Relaxed surfaces of PrNi7 (C2/m)

Miller indices refer to the conventional cell with roughly a = 8.5 Å, b = 4.9 Å, c = 10.3 Å, beta = 97.0°. A slab's termination, or an adsorbate's site, needn't be the most stable one. Unless it was free, the lattice is the bulk crystal's, which may come from another functional.

A (001) slab with C added as an adsorbate (1 C, 14 Ni and 2 Pr atoms, net moment 3.7 μB), relaxed in RPBE with the first 9 atoms held:
17
Lattice="4.9746 0 0 2.4873 4.4051 0 0 0 23.7308" pbc="T T F"
Pr 4.975 1.081 6.497
Ni 2.487 2.59 6.581
Ni 4.975 3.977 6.582
Ni 2.487 1.083 8.523
Ni 3.731 3.283 8.542
Ni 6.218 3.283 8.542
Pr 4.975 1.068 10.544
Ni 2.487 2.555 10.539
Ni 4.975 4.022 10.537
Ni 2.492 1.091 12.535
Ni 3.76 3.263 12.595
Ni 6.226 3.29 12.631
Ni 5.076 0.955 13.48
C 1.532 1.965 14.137
Ni 2.989 0.946 14.819
Ni 4.952 2.976 14.772
Ni 2.487 3.384 14.802

A (001) slab with C added as an adsorbate (1 C, 14 Ni and 2 Pr atoms, net moment 4.1 μB), relaxed in RPBE with the first 9 atoms held:
17
Lattice="4.9746 0 0 2.4873 4.4051 0 0 0 23.7308" pbc="T T F"
Pr 4.975 1.081 6.497
Ni 2.487 2.59 6.581
Ni 4.975 3.977 6.582
Ni 2.487 1.083 8.523
Ni 3.731 3.283 8.542
Ni 6.218 3.283 8.542
Pr 4.975 1.068 10.544
Ni 2.487 2.555 10.539
Ni 4.975 4.022 10.537
Ni 2.487 1.074 12.519
Ni 3.738 3.283 12.521
Ni 6.212 3.283 12.521
Ni 1.272 1.853 14.548
Ni 3.704 1.853 14.548
Ni 2.488 3.993 14.544
Ni 4.975 4.04 14.498
C 4.975 1.073 15.478

A (001) slab with C added as an adsorbate (1 C, 14 Ni and 2 Pr atoms, net moment 5.8 μB), relaxed in RPBE with the first 10 atoms held:
17
Lattice="4.9746 0 0 2.4873 4.4051 0 0 0 23.7308" pbc="T T F"
Ni 4.975 4.047 6.713
Ni 1.23 1.841 6.758
Ni 3.744 1.841 6.758
Ni 2.487 4.094 6.786
Ni 2.487 1.071 8.707
Ni 3.741 3.288 8.708
Ni 6.208 3.288 8.708
Pr 4.975 1.068 10.687
Ni 2.487 2.555 10.692
Ni 4.975 4.022 10.694
Ni 3.732 3.281 12.633
Ni 6.217 3.281 12.633
Ni 2.487 1.082 12.833
Ni 2.487 2.83 14.663
Ni 4.975 3.734 14.662
C 2.487 1.079 14.765
Pr 4.975 1.079 15.088

A (001) slab with C added as an adsorbate (1 C, 14 Ni and 2 Pr atoms, net moment 3.5 μB), relaxed in RPBE with the first 9 atoms held:
17
Lattice="4.9746 0 0 2.4873 4.4051 0 0 0 23.7308" pbc="T T F"
Pr 4.975 1.081 6.497
Ni 2.487 2.59 6.581
Ni 4.975 3.977 6.582
Ni 2.487 1.083 8.523
Ni 3.731 3.283 8.542
Ni 6.218 3.283 8.542
Pr 4.975 1.068 10.544
Ni 2.487 2.555 10.539
Ni 4.975 4.022 10.537
Ni 2.487 1.029 12.572
Ni 3.772 3.305 12.562
Ni 6.177 3.305 12.562
C 2.487 2.54 13.679
Ni 4.975 4.023 14.699
Ni 2.487 4.07 14.748
Ni 1.212 1.798 14.797
Ni 3.762 1.798 14.797

A (001) slab (14 Ni and 2 Pr atoms, net moment 6.6 μB), relaxed in RPBE with the first 9 atoms held:
16
Lattice="4.9746 0 0 2.4873 4.4051 0 0 0 23.7308" pbc="T T F"
Pr 4.975 1.081 6.497
Ni 2.487 2.59 6.581
Ni 4.975 3.977 6.582
Ni 2.487 1.083 8.523
Ni 3.731 3.283 8.542
Ni 6.218 3.283 8.542
Pr 4.975 1.068 10.544
Ni 2.487 2.555 10.539
Ni 4.975 4.022 10.537
Ni 2.487 1.068 12.524
Ni 3.741 3.287 12.525
Ni 6.208 3.287 12.525
Ni 1.229 1.831 14.473
Ni 3.745 1.831 14.473
Ni 4.975 4.041 14.521
Ni 2.487 4.079 14.456

A (001) slab with O added as an adsorbate (14 Ni, 1 O and 2 Pr atoms, net moment 6.8 μB), relaxed in RPBE with the first 10 atoms held:
17
Lattice="4.9746 0 0 2.4873 4.4051 0 0 0 23.7308" pbc="T T F"
Ni 4.975 4.047 6.713
Ni 1.23 1.841 6.758
Ni 3.744 1.841 6.758
Ni 2.487 4.094 6.786
Ni 2.487 1.071 8.707
Ni 3.741 3.288 8.708
Ni 6.208 3.288 8.708
Pr 4.975 1.068 10.687
Ni 2.487 2.555 10.692
Ni 4.975 4.022 10.694
Ni 2.487 1.082 12.645
Ni 3.733 3.28 12.702
Ni 6.217 3.28 12.702
Ni 2.488 2.548 14.63
Ni 4.975 4.029 14.628
Pr 4.975 1.086 15.05
O 2.489 1.086 15.843
